Relaxed structures from a DFT study of Sn substituting for Al at the Σ3 (112)[1-10] symmetric tilt grain boundary in CsCl-type RuAl

They can include metastable forms and reference structures, such as a clean host or a free molecule. Learned potentials proposed many of the starting structures, and made any amorphous part.

A periodic cell (Al63Ru64Sn), relaxed in r2SCAN:
128
Lattice="11.9321 0 0 0 11.9321 0 0 0 11.9321" pbc="T T T"
Ru 5.968 5.969 0.001
Ru 8.945 5.969 0.001
Ru 5.968 8.946 0.001
Ru 8.945 8.945 0
Sn 1.491 1.491 1.492
Al 4.51 1.491 1.492
Al 7.457 1.491 1.492
Al 10.403 1.491 1.492
Al 1.491 4.511 1.492
Al 4.482 4.483 1.492
Al 7.457 4.475 1.492
Al 10.431 4.483 1.492
Al 1.491 7.457 1.492
Al 4.474 7.457 1.492
Al 7.457 7.457 1.492
Al 10.439 7.457 1.492
Al 1.491 10.404 1.492
Al 4.482 10.432 1.492
Al 7.457 10.44 1.492
Al 10.431 10.432 1.492
Ru 3.01 3.011 3.012
Ru 5.971 2.988 2.989
Ru 8.943 2.988 2.989
Ru 11.903 3.011 3.012
Ru 2.987 5.972 2.989
Ru 5.968 5.969 2.984
Ru 8.945 5.969 2.984
Ru 11.926 5.971 2.989
Ru 2.987 8.943 2.989
Ru 5.968 8.945 2.984
Ru 8.945 8.946 2.984
Ru 11.926 8.943 2.989
Ru 3.01 11.904 3.012
Ru 5.971 11.927 2.989
Ru 8.943 11.927 2.989
Ru 11.903 11.904 3.012
Al 1.49 1.491 4.512
Al 4.482 1.491 4.483
Al 7.457 1.491 4.476
Al 10.431 1.491 4.484
Al 1.49 4.483 4.484
Al 4.487 4.487 4.488
Al 7.457 4.478 4.479
Al 10.427 4.487 4.489
Al 1.49 7.457 4.476
Al 4.478 7.457 4.479
Al 7.457 7.457 4.477
Al 10.436 7.457 4.479
Al 1.49 10.432 4.484
Al 4.487 10.427 4.488
Al 7.457 10.437 4.479
Al 10.427 10.428 4.489
Ru 5.969 0 5.97
Ru 8.945 0 5.97
Ru 2.987 2.988 5.972
Ru 5.969 2.983 5.97
Ru 8.945 2.983 5.97
Ru 11.926 2.988 5.972
Ru -0.001 5.969 5.97
Ru 2.982 5.969 5.97
Ru 5.969 5.969 5.97
Ru 8.945 5.969 5.97
Ru -0.001 8.946 5.97
Ru 2.982 8.946 5.97
Ru 5.968 8.946 5.97
Ru 8.945 8.946 5.97
Ru 2.987 11.927 5.972
Ru 11.926 11.927 5.972
Al 1.491 1.491 7.458
Al 4.475 1.491 7.458
Al 7.457 1.491 7.458
Al 10.439 1.491 7.458
Al 1.491 4.475 7.458
Al 4.478 4.478 7.458
Al 7.457 4.476 7.458
Al 10.436 4.478 7.458
Al 1.491 7.457 7.458
Al 4.475 7.457 7.458
Al 7.457 7.457 7.458
Al 10.438 7.457 7.458
Al 1.49 10.44 7.458
Al 4.478 10.437 7.458
Al 7.457 10.439 7.458
Al 10.436 10.437 7.458
Ru 5.968 0 8.946
Ru 8.945 0 8.946
Ru 2.987 2.988 8.944
Ru 5.969 2.983 8.946
Ru 8.945 2.983 8.947
Ru 11.926 2.988 8.944
Ru -0.001 5.969 8.946
Ru 2.982 5.969 8.946
Ru 5.968 5.969 8.946
Ru 8.945 5.969 8.947
Ru -0.001 8.946 8.946
Ru 2.982 8.946 8.946
Ru 5.968 8.946 8.946
Ru 8.945 8.946 8.947
Ru 2.987 11.927 8.944
Ru 11.926 11.927 8.944
Al 1.491 1.491 10.405
Al 4.482 1.491 10.433
Al 7.457 1.491 10.44
Al 10.431 1.491 10.433
Al 1.491 4.483 10.433
Al 4.487 4.487 10.428
Al 7.457 4.478 10.437
Al 10.427 4.487 10.428
Al 1.491 7.457 10.44
Al 4.478 7.457 10.437
Al 7.457 7.457 10.44
Al 10.436 7.457 10.437
Al 1.491 10.432 10.432
Al 4.487 10.427 10.428
Al 7.457 10.437 10.437
Al 10.427 10.428 10.428
Ru 3.011 3.011 11.905
Ru 5.971 2.988 11.927
Ru 8.943 2.988 11.928
Ru 11.903 3.011 11.904
Ru 2.987 5.972 11.928
Ru 11.926 5.971 11.928
Ru 2.987 8.943 11.928
Ru 11.926 8.943 11.927
Ru 3.011 11.904 11.904
Ru 5.971 11.927 11.927
Ru 8.942 11.927 11.928
Ru 11.903 11.903 11.904

A periodic cell (Al87Ru88Sn), relaxed in r2SCAN with the first 24 atoms held:
176
Lattice="8.4373 5.1668 0 -8.4373 5.1668 0 0 0 27.0687" pbc="T T T"
Al 1.055 0.953 0
Ru -3.164 3.517 0
Ru 1.055 3.517 0
Ru 5.273 3.517 0
Al -3.164 6.119 0
Al 1.055 6.119 0
Al 5.273 6.119 0
Ru 1.055 8.684 0
Ru -5.273 5.135 1.256
Ru -1.054 5.135 1.256
Ru 3.164 5.135 1.256
Ru 7.382 5.135 1.256
Al -1.054 2.572 1.362
Al 3.164 2.572 1.362
Al -1.055 7.739 1.362
Al 3.164 7.739 1.362
Al -1.054 2.572 25.707
Al 3.164 2.572 25.707
Al -1.055 7.739 25.707
Al 3.164 7.739 25.707
Ru -5.273 5.135 25.813
Ru -1.054 5.135 25.813
Ru 3.164 5.135 25.813
Ru 7.382 5.135 25.813
Ru 1.053 1.679 2.453
Al -3.165 4.267 2.512
Al 1.053 4.267 2.514
Al 5.272 4.267 2.513
Ru -3.165 6.846 2.453
Ru 1.053 6.846 2.453
Ru 5.272 6.846 2.453
Al 1.053 9.434 2.514
Al -1.057 0.876 3.741
Ru -5.275 3.453 3.733
Ru -1.056 3.453 3.733
Ru 3.162 3.454 3.734
Al -5.276 6.043 3.74
Al -1.056 6.043 3.74
Al 3.162 6.043 3.741
Ru -1.056 8.62 3.734
Al -3.166 2.569 4.912
Al 1.052 2.571 4.913
Ru -7.384 5.162 4.925
Ru -3.165 5.161 4.921
Ru 1.054 5.162 4.925
Ru 5.272 5.161 4.925
Al -3.166 7.737 4.915
Al 1.054 7.738 4.914
Ru -1.056 1.739 6.162
Al -5.274 4.324 6.159
Al -1.055 4.324 6.159
Al 3.164 4.325 6.164
Ru -5.277 6.907 6.16
Ru -1.054 6.907 6.16
Ru 3.162 6.906 6.162
Al -1.056 9.491 6.164
Al -3.165 6.014 7.345
Al 1.054 0.85 7.356
Ru -3.164 3.431 7.351
Ru 1.053 3.434 7.355
Ru 5.273 3.432 7.356
Al 1.053 6.017 7.356
Al 5.272 6.013 7.355
Ru 1.056 8.601 7.355
Al -1.055 2.602 8.603
Al 3.161 2.603 8.602
Ru -5.271 5.178 8.586
Ru -1.058 5.178 8.586
Ru 3.158 5.179 8.595
Ru 7.387 5.179 8.595
Al -1.052 7.77 8.602
Al 3.164 7.769 8.603
Ru 1.051 1.725 9.786
Al -3.164 4.29 9.766
Al 1.041 4.303 9.774
Al 5.273 4.315 9.765
Ru -3.164 6.876 9.769
Ru 1.058 6.891 9.786
Ru 5.273 6.887 9.783
Al 1.069 9.47 9.775
Al -1.051 0.908 11.011
Al -5.298 6.048 11.002
Al -1.03 6.048 11.001
Al 3.16 6.076 11.011
Ru -5.271 3.486 11.069
Ru -1.057 3.486 11.068
Ru 3.131 3.505 11.061
Ru -1.022 8.671 11.061
Al -3.165 2.594 12.164
Al 1.041 2.595 12.172
Al 1.067 7.762 12.172
Ru -3.166 5.132 12.252
Ru -7.382 5.201 12.27
Ru 1.05 5.201 12.27
Ru 5.271 5.248 12.274
Sn -3.165 7.763 12.268
Ru -1.061 1.665 13.536
Al -5.28 4.226 13.538
Al -1.054 4.225 13.538
Ru 3.165 6.832 13.536
Al 3.121 4.254 13.56
Ru -5.322 6.82 13.559
Ru -1.011 6.819 13.559
Al -1.018 9.421 13.56
Ru -7.378 5.215 14.811
Ru -3.167 5.205 14.799
Ru 1.043 5.215 14.811
Ru 5.27 5.193 14.811
Al -3.164 2.6 14.892
Al 1.047 2.611 14.904
Al 1.062 7.778 14.904
Al -3.164 7.755 15.011
Ru -5.271 3.493 15.997
Ru -1.056 3.493 15.997
Ru 3.158 3.497 16.009
Ru -1.047 8.663 16.01
Al -1.055 0.906 16.055
Al -5.269 6.072 16.068
Al -1.062 6.072 16.068
Al 3.161 6.073 16.055
Ru 1.052 1.722 17.282
Al -3.162 4.296 17.28
Al 1.051 4.3 17.291
Al 5.275 4.299 17.299
Ru -3.165 6.878 17.32
Ru 1.054 6.889 17.282
Ru 5.272 6.887 17.275
Al 1.062 9.467 17.291
Al -1.058 2.602 18.461
Al 3.156 2.604 18.472
Ru -5.271 5.178 18.477
Ru -1.057 5.178 18.477
Ru 3.162 5.18 18.475
Ru 7.385 5.18 18.474
Al -1.05 7.771 18.472
Al 3.164 7.769 18.461
Al 1.056 0.85 19.713
Ru -3.166 3.432 19.707
Ru 1.05 3.435 19.712
Ru 5.271 3.433 19.715
Al -3.164 6.01 19.732
Al 1.054 6.017 19.713
Al 5.274 6.016 19.71
Ru 1.056 8.602 19.712
Ru -1.055 1.739 20.906
Al -5.274 4.324 20.907
Al -1.059 4.324 20.907
Al 3.161 4.325 20.905
Ru -5.275 6.907 20.911
Ru -1.054 6.907 20.911
Ru 3.164 6.906 20.906
Al -1.056 9.491 20.905
Ru -7.385 5.161 22.144
Ru -3.166 5.159 22.15
Ru 1.052 5.161 22.144
Ru 5.271 5.161 22.143
Al -3.164 2.57 22.152
Al 1.054 2.57 22.154
Al -3.164 7.736 22.156
Al 1.055 7.737 22.154
Al -1.058 0.875 23.327
Ru -5.274 3.452 23.335
Ru -1.056 3.452 23.335
Ru 3.163 3.453 23.335
Al -5.277 6.042 23.329
Al -1.057 6.042 23.329
Al 3.161 6.042 23.327
Ru -1.055 8.62 23.335
Ru 1.052 1.678 24.616
Al -3.164 4.265 24.557
Al 1.054 4.267 24.555
Al 5.273 4.267 24.555
Ru -3.166 6.845 24.617
Ru 1.053 6.845 24.617
Ru 5.272 6.845 24.616
Al 1.054 9.433 24.555

A periodic cell (Al87Ru88Sn), relaxed in r2SCAN with the first 24 atoms held:
176
Lattice="8.4373 5.1668 0 -8.4373 5.1668 0 0 0 27.0687" pbc="T T T"
Al 1.055 0.953 0
Ru -3.164 3.517 0
Ru 1.055 3.517 0
Ru 5.273 3.517 0
Al -3.164 6.119 0
Al 1.055 6.119 0
Al 5.273 6.119 0
Ru 1.055 8.684 0
Ru -5.273 5.135 1.256
Ru -1.054 5.135 1.256
Ru 3.164 5.135 1.256
Ru 7.382 5.135 1.256
Al -1.054 2.572 1.362
Al 3.164 2.572 1.362
Al -1.055 7.739 1.362
Al 3.164 7.739 1.362
Al -1.054 2.572 25.707
Al 3.164 2.572 25.707
Al -1.055 7.739 25.707
Al 3.164 7.739 25.707
Ru -5.273 5.135 25.813
Ru -1.054 5.135 25.813
Ru 3.164 5.135 25.813
Ru 7.382 5.135 25.813
Ru 1.053 1.679 2.453
Al -3.165 4.267 2.512
Al 1.053 4.267 2.512
Al 5.272 4.267 2.513
Ru -3.166 6.846 2.453
Ru 1.054 6.846 2.453
Ru 5.272 6.846 2.453
Al 1.053 9.434 2.513
Al -1.057 0.875 3.74
Ru -5.275 3.453 3.733
Ru -1.056 3.453 3.733
Ru 3.162 3.453 3.733
Al -5.276 6.042 3.74
Al -1.057 6.041 3.737
Al 3.162 6.042 3.74
Ru -1.056 8.62 3.733
Al -3.165 2.57 4.914
Al 1.053 2.571 4.914
Ru -7.384 5.162 4.924
Ru -3.165 5.161 4.922
Ru 1.053 5.161 4.922
Ru 5.272 5.162 4.924
Al -3.167 7.738 4.914
Al 1.054 7.738 4.913
Ru -1.056 1.738 6.161
Al -5.273 4.324 6.16
Al -1.055 4.322 6.161
Al 3.162 4.324 6.16
Ru -5.276 6.906 6.16
Ru -1.056 6.904 6.153
Ru 3.163 6.906 6.16
Al -1.056 9.489 6.161
Al -3.164 6.015 7.349
Al 1.052 6.015 7.349
Al 1.054 0.849 7.355
Ru -3.164 3.433 7.356
Ru 1.054 3.433 7.355
Ru 5.27 3.435 7.354
Al 5.272 6.016 7.355
Ru 1.057 8.601 7.354
Al -1.055 2.599 8.602
Al 3.163 2.601 8.602
Ru -5.271 5.176 8.589
Ru -1.055 5.174 8.59
Ru 3.16 5.176 8.589
Ru 7.381 5.174 8.589
Al -1.055 7.762 8.582
Al 3.164 7.768 8.602
Ru 1.057 1.722 9.783
Al -3.161 4.297 9.778
Al 1.052 4.297 9.778
Al 5.268 4.298 9.776
Ru -3.161 6.883 9.775
Ru 1.051 6.883 9.774
Ru 5.271 6.888 9.783
Al 1.06 9.465 9.776
Al -1.055 0.911 10.996
Al -5.26 6.078 11
Al -1.055 6.059 11.007
Al 3.15 6.078 11
Ru -1.054 8.634 11.021
Ru -5.263 3.495 11.063
Ru -1.054 3.494 11.064
Ru 3.154 3.495 11.063
Al -3.188 7.749 12.146
Al 1.077 7.749 12.146
Al -3.162 2.602 12.167
Al 1.052 2.602 12.168
Ru -7.338 5.215 12.23
Ru 5.225 5.216 12.23
Ru -3.17 5.199 12.271
Ru 1.057 5.2 12.271
Ru -1.057 1.727 13.534
Al -5.283 4.218 13.533
Al -1.057 4.236 13.533
Al 3.168 4.218 13.533
Ru -5.277 6.821 13.534
Ru -1.058 6.784 13.534
Ru 3.163 6.821 13.534
Sn -1.057 9.42 13.533
Ru -7.34 5.22 14.836
Ru -3.172 5.204 14.795
Ru 1.056 5.205 14.795
Ru 5.224 5.22 14.837
Al -3.161 2.607 14.899
Al 1.052 2.607 14.899
Al -3.187 7.753 14.921
Al 1.078 7.754 14.921
Ru -5.263 3.498 16.003
Ru -1.054 3.498 16.002
Ru 3.155 3.499 16.003
Ru -1.054 8.637 16.046
Al -1.056 0.914 16.071
Al -5.262 6.081 16.068
Al -1.057 6.062 16.061
Al 3.149 6.082 16.069
Ru 1.056 1.726 17.284
Al -3.16 4.301 17.289
Al 1.053 4.301 17.289
Al 5.269 4.302 17.291
Ru -3.163 6.887 17.293
Ru 1.05 6.887 17.292
Ru 5.27 6.892 17.284
Al 1.061 9.469 17.291
Al -1.056 2.603 18.465
Al 3.162 2.604 18.466
Ru -5.27 5.179 18.479
Ru -1.054 5.178 18.478
Ru 3.161 5.179 18.479
Ru 7.383 5.177 18.479
Al -1.057 7.765 18.486
Al 3.163 7.771 18.466
Al 1.055 0.851 19.712
Ru -3.166 3.435 19.712
Ru 1.052 3.435 19.712
Ru 5.268 3.437 19.713
Al -3.163 6.017 19.719
Al 1.054 6.017 19.719
Al 5.273 6.018 19.713
Ru 1.056 8.603 19.713
Ru -1.055 1.74 20.908
Al -5.274 4.326 20.908
Al -1.057 4.324 20.907
Al 3.16 4.326 20.908
Ru -5.274 6.908 20.908
Ru -1.055 6.905 20.915
Ru 3.164 6.908 20.908
Al -1.057 9.49 20.907
Ru -7.385 5.162 22.144
Ru -3.166 5.162 22.147
Ru 1.052 5.162 22.147
Ru 5.271 5.162 22.144
Al -3.164 2.571 22.154
Al 1.054 2.571 22.155
Al -3.165 7.738 22.155
Al 1.055 7.738 22.155
Al -1.058 0.875 23.328
Ru -5.274 3.453 23.336
Ru -1.055 3.453 23.336
Ru 3.163 3.453 23.336
Al -5.277 6.042 23.328
Al -1.058 6.041 23.331
Al 3.161 6.042 23.328
Ru -1.056 8.62 23.337
Ru 1.053 1.678 24.617
Al -3.164 4.267 24.556
Al 1.054 4.267 24.556
Al 5.273 4.267 24.555
Ru -3.166 6.845 24.617
Ru 1.053 6.845 24.617
Ru 5.272 6.845 24.617
Al 1.054 9.434 24.555

A periodic cell (Al87Ru88Sn), relaxed in r2SCAN with the first 24 atoms held:
176
Lattice="8.4373 5.1668 0 -8.4373 5.1668 0 0 0 27.0687" pbc="T T T"
Al 1.055 0.953 0
Ru -3.164 3.517 0
Ru 1.055 3.517 0
Ru 5.273 3.517 0
Al -3.164 6.119 0
Al 1.055 6.119 0
Al 5.273 6.119 0
Ru 1.055 8.684 0
Ru -5.273 5.135 1.256
Ru -1.054 5.135 1.256
Ru 3.164 5.135 1.256
Ru 7.382 5.135 1.256
Al -1.054 2.572 1.362
Al 3.164 2.572 1.362
Al -1.055 7.739 1.362
Al 3.164 7.739 1.362
Al -1.054 2.572 25.707
Al 3.164 2.572 25.707
Al -1.055 7.739 25.707
Al 3.164 7.739 25.707
Ru -5.273 5.135 25.813
Ru -1.054 5.135 25.813
Ru 3.164 5.135 25.813
Ru 7.382 5.135 25.813
Ru 1.053 1.679 2.453
Al -3.166 4.268 2.513
Al 1.054 4.268 2.513
Al 5.272 4.268 2.514
Ru -3.166 6.847 2.453
Ru 1.053 6.847 2.453
Ru 5.272 6.846 2.453
Al 1.053 9.435 2.514
Al -1.057 0.875 3.741
Ru -5.275 3.455 3.734
Ru -1.056 3.452 3.729
Ru 3.163 3.455 3.734
Al -5.276 6.044 3.74
Al -1.057 6.042 3.738
Al 3.163 6.044 3.74
Ru -1.056 8.621 3.734
Al -3.164 2.572 4.913
Al 1.052 2.572 4.913
Ru -7.383 5.163 4.926
Ru -3.167 5.164 4.922
Ru 1.056 5.164 4.922
Ru 5.272 5.163 4.926
Al -3.166 7.739 4.916
Al 1.053 7.739 4.916
Al -1.055 4.321 6.147
Ru -1.056 1.737 6.16
Al -5.272 4.327 6.164
Al 3.161 4.327 6.164
Ru -5.277 6.908 6.159
Ru -1.056 6.905 6.155
Ru 3.165 6.908 6.16
Al -1.055 9.49 6.165
Al 1.052 0.853 7.358
Ru -3.161 3.435 7.351
Ru 1.051 3.435 7.351
Ru 5.267 3.44 7.357
Al -3.169 6.02 7.351
Al 1.058 6.02 7.351
Al 5.274 6.019 7.359
Ru 1.061 8.606 7.357
Al -1.055 2.596 8.602
Al 3.148 2.612 8.6
Ru -5.277 5.185 8.595
Ru -1.055 5.165 8.564
Ru 3.167 5.185 8.595
Ru 7.382 5.181 8.598
Al -1.055 7.788 8.576
Al 3.18 7.779 8.601
Ru 1.052 1.718 9.794
Al -3.183 4.282 9.771
Al 1.074 4.282 9.771
Al 5.269 4.306 9.786
Ru -3.199 6.905 9.777
Ru 1.089 6.904 9.777
Ru 5.276 6.885 9.794
Al 1.061 9.473 9.786
Al -1.055 0.9 11.021
Al -5.286 6.076 11.018
Sn -1.055 6.061 11.044
Al 3.177 6.076 11.018
Ru -1.054 3.442 11.082
Ru -5.27 3.498 11.078
Ru 3.161 3.498 11.078
Ru -1.054 8.696 11.084
Al -3.171 2.593 12.181
Al 1.061 2.593 12.181
Al -3.196 7.787 12.194
Al 1.085 7.787 12.193
Ru -7.384 5.207 12.285
Ru -3.216 5.185 12.301
Ru 1.104 5.185 12.302
Ru 5.272 5.207 12.285
Ru -1.057 1.656 13.548
Ru -5.28 6.817 13.548
Ru 3.166 6.817 13.548
Al -5.292 4.213 13.555
Al -1.058 4.214 13.562
Al 3.177 4.212 13.556
Ru -1.057 6.844 13.588
Al -1.058 9.401 13.551
Ru -7.39 5.205 14.809
Ru -3.173 5.2 14.82
Ru 1.057 5.2 14.819
Ru 5.274 5.205 14.809
Al -3.164 2.601 14.907
Al 1.055 2.601 14.907
Al -3.165 7.766 14.915
Al 1.056 7.766 14.915
Ru -5.273 3.49 16.005
Ru -1.054 3.491 16.007
Ru 3.165 3.49 16.006
Ru -1.054 8.662 16.007
Al -1.057 0.906 16.066
Al -5.277 6.069 16.065
Al -1.057 6.068 16.076
Al 3.164 6.069 16.065
Ru 1.053 1.719 17.284
Al -3.163 4.296 17.295
Al 1.057 4.296 17.295
Al 5.275 4.297 17.293
Ru -3.167 6.885 17.288
Ru 1.055 6.885 17.288
Ru 5.272 6.886 17.284
Al 1.056 9.463 17.293
Al -1.056 2.6 18.468
Al 3.161 2.601 18.468
Ru -5.273 5.177 18.477
Ru -1.054 5.175 18.48
Ru 3.165 5.177 18.477
Ru 7.383 5.177 18.477
Al -1.056 7.768 18.467
Al 3.163 7.768 18.468
Al 1.055 0.848 19.714
Ru -3.166 3.432 19.714
Ru 1.053 3.432 19.714
Ru 5.272 3.433 19.713
Al -3.164 6.014 19.716
Al 1.055 6.014 19.716
Al 5.274 6.015 19.714
Ru 1.053 8.599 19.713
Ru -1.055 1.738 20.909
Al -5.276 4.323 20.907
Al -1.057 4.322 20.909
Al 3.162 4.323 20.907
Ru -5.273 6.905 20.909
Ru -1.055 6.905 20.909
Ru 3.164 6.905 20.909
Al -1.057 9.49 20.907
Ru -7.385 5.16 22.145
Ru -3.166 5.16 22.145
Ru 1.053 5.16 22.145
Ru 5.271 5.16 22.145
Al -3.164 2.569 22.155
Al 1.054 2.569 22.155
Al -3.164 7.736 22.155
Al 1.055 7.736 22.155
Al -1.058 0.874 23.328
Ru -5.274 3.452 23.336
Ru -1.055 3.452 23.336
Ru 3.163 3.452 23.336
Al -5.276 6.041 23.328
Al -1.058 6.041 23.328
Al 3.161 6.041 23.328
Ru -1.055 8.619 23.336
Ru 1.053 1.677 24.616
Al -3.164 4.266 24.555
Al 1.054 4.266 24.555
Al 5.273 4.266 24.555
Ru -3.166 6.844 24.617
Ru 1.053 6.844 24.617
Ru 5.272 6.844 24.617
Al 1.054 9.433 24.555

A slab (Al87Ru88Sn, net moment 9.5 μB), relaxed in r2SCAN with the first 24 atoms held:
176
Lattice="8.4373 5.1668 0 -8.4373 5.1668 0 0 0 38.54" pbc="T T F"
Al -1.054 2.571 17.3
Al 3.165 2.571 17.3
Al -1.054 7.738 17.3
Al 3.165 7.738 17.3
Ru -5.272 5.135 17.399
Ru -1.054 5.135 17.399
Ru 3.165 5.136 17.399
Ru 7.383 5.135 17.399
Al 1.055 0.956 18.665
Ru -3.163 3.521 18.657
Ru 1.055 3.522 18.657
Ru 5.274 3.521 18.657
Al -3.163 6.123 18.665
Al 1.055 6.123 18.665
Al 5.274 6.123 18.665
Ru 1.055 8.688 18.657
Ru -5.272 5.139 19.915
Ru -1.054 5.139 19.915
Ru 3.165 5.139 19.915
Ru 7.383 5.139 19.915
Al -1.054 2.576 20.02
Al 3.165 2.576 20.02
Al -1.054 7.743 20.02
Al 3.165 7.743 20.02
Al -3.165 2.477 6.499
Al 1.054 2.477 6.499
Ru -7.38 5.082 6.529
Ru -3.161 5.082 6.529
Ru 1.057 5.082 6.529
Ru 5.276 5.082 6.529
Al -3.165 7.644 6.499
Al 1.054 7.644 6.499
Ru -5.274 3.549 7.521
Ru -1.055 3.549 7.521
Ru 3.164 3.549 7.521
Ru -1.055 8.716 7.521
Al -1.052 0.949 7.648
Al -5.271 6.115 7.648
Al -1.052 6.115 7.648
Al 3.166 6.115 7.648
Ru 1.057 1.722 8.864
Al -3.163 4.295 8.901
Al 1.056 4.295 8.901
Al 5.274 4.295 8.901
Ru -3.162 6.889 8.864
Ru 1.056 6.889 8.864
Ru 5.275 6.889 8.864
Al 1.056 9.462 8.901
Al -1.053 2.616 10.022
Al 3.166 2.616 10.022
Al -1.053 7.783 10.022
Al 3.166 7.783 10.022
Ru -5.272 5.186 10.065
Ru -1.054 5.186 10.065
Ru 3.165 5.186 10.065
Ru 7.384 5.186 10.065
Al 1.056 0.852 11.297
Ru -3.163 3.433 11.286
Ru 1.055 3.433 11.286
Ru 5.274 3.433 11.286
Al -3.163 6.019 11.297
Al 1.056 6.019 11.297
Al 5.275 6.019 11.297
Ru 1.056 8.6 11.286
Ru -1.053 1.73 12.478
Al -5.273 4.315 12.492
Al -1.054 4.315 12.492
Al 3.164 4.315 12.492
Ru -5.272 6.896 12.478
Ru -1.053 6.896 12.478
Ru 3.165 6.896 12.478
Al -1.054 9.482 12.492
Al -3.163 2.566 13.734
Al 1.056 2.566 13.734
Ru -7.383 5.157 13.729
Ru -3.164 5.157 13.729
Ru 1.055 5.157 13.729
Ru 5.273 5.157 13.729
Al -3.163 7.733 13.734
Al 1.056 7.733 13.734
Al -1.056 0.875 14.909
Ru -5.273 3.45 14.921
Ru -1.054 3.45 14.921
Ru 3.164 3.45 14.921
Al -5.275 6.041 14.909
Al -1.056 6.042 14.908
Al 3.163 6.042 14.908
Ru -1.054 8.617 14.921
Al -3.164 4.267 16.141
Al 1.055 4.267 16.141
Al 5.273 4.267 16.141
Al 1.054 9.434 16.141
Ru 1.054 1.681 16.205
Ru -3.165 6.847 16.205
Ru 1.054 6.847 16.205
Ru 5.272 6.847 16.205
Ru 1.054 1.69 21.119
Ru -3.164 6.857 21.12
Ru 1.053 6.857 21.119
Ru 5.272 6.856 21.119
Al -3.165 4.277 21.176
Al 1.055 4.277 21.176
Al 5.273 4.277 21.178
Al 1.054 9.444 21.177
Al -1.056 0.877 22.401
Ru -5.273 3.457 22.395
Ru -1.055 3.457 22.392
Ru 3.164 3.457 22.395
Al -5.276 6.043 22.399
Al -1.056 6.045 22.403
Al 3.163 6.043 22.399
Ru -1.054 8.624 22.397
Al -3.162 2.584 23.59
Al 1.053 2.584 23.59
Ru -7.384 5.172 23.596
Ru -3.165 5.173 23.593
Ru 1.055 5.173 23.593
Ru 5.274 5.172 23.596
Al -3.164 7.752 23.594
Al 1.056 7.752 23.595
Ru -1.054 1.733 24.825
Al -5.274 4.317 24.821
Al -1.054 4.317 24.814
Al 3.165 4.317 24.822
Ru -5.275 6.901 24.822
Ru -1.054 6.906 24.83
Ru 3.168 6.901 24.822
Al -1.054 9.487 24.829
Al 1.052 0.861 26.035
Ru -3.161 3.443 26.045
Ru 1.054 3.443 26.046
Al -3.168 6.029 26.028
Al 1.062 6.029 26.027
Al 5.279 6.027 26.035
Ru 5.276 3.445 26.054
Ru 1.055 8.611 26.054
Al 3.162 2.585 27.248
Ru -1.053 5.171 27.233
Al 3.17 7.752 27.247
Al -1.053 2.587 27.252
Ru -5.273 5.162 27.251
Ru 3.167 5.162 27.251
Ru 7.384 5.164 27.268
Al -1.053 7.769 27.276
Ru 1.056 1.741 28.469
Al -3.157 4.343 28.501
Al 1.052 4.343 28.501
Al 5.279 4.337 28.524
Ru -3.165 6.915 28.46
Ru 1.059 6.915 28.46
Ru 5.274 6.907 28.469
Al 1.054 9.504 28.523
Al -1.054 0.876 29.647
Al -5.262 6.022 29.623
Al -1.053 6.038 29.582
Al 3.155 6.022 29.624
Ru -5.25 3.451 29.674
Ru -1.054 3.475 29.666
Ru 3.144 3.451 29.674
Ru -1.052 8.632 29.755
Al -3.129 2.674 30.885
Al 1.023 2.674 30.884
Al -3.201 7.842 30.867
Al 1.098 7.842 30.868
Ru -7.346 5.281 31.023
Ru -3.136 5.292 31.023
Ru 1.025 5.292 31.024
Ru 5.237 5.281 31.022
Ru -1.053 1.628 32.016
Al -5.23 4.18 32.045
Al 3.118 4.18 32.045
Ru -1.052 6.704 31.963
Ru -5.304 6.784 31.995
Ru 3.198 6.784 31.996
Al -1.056 4.127 32.076
Sn -1.056 9.324 32.449
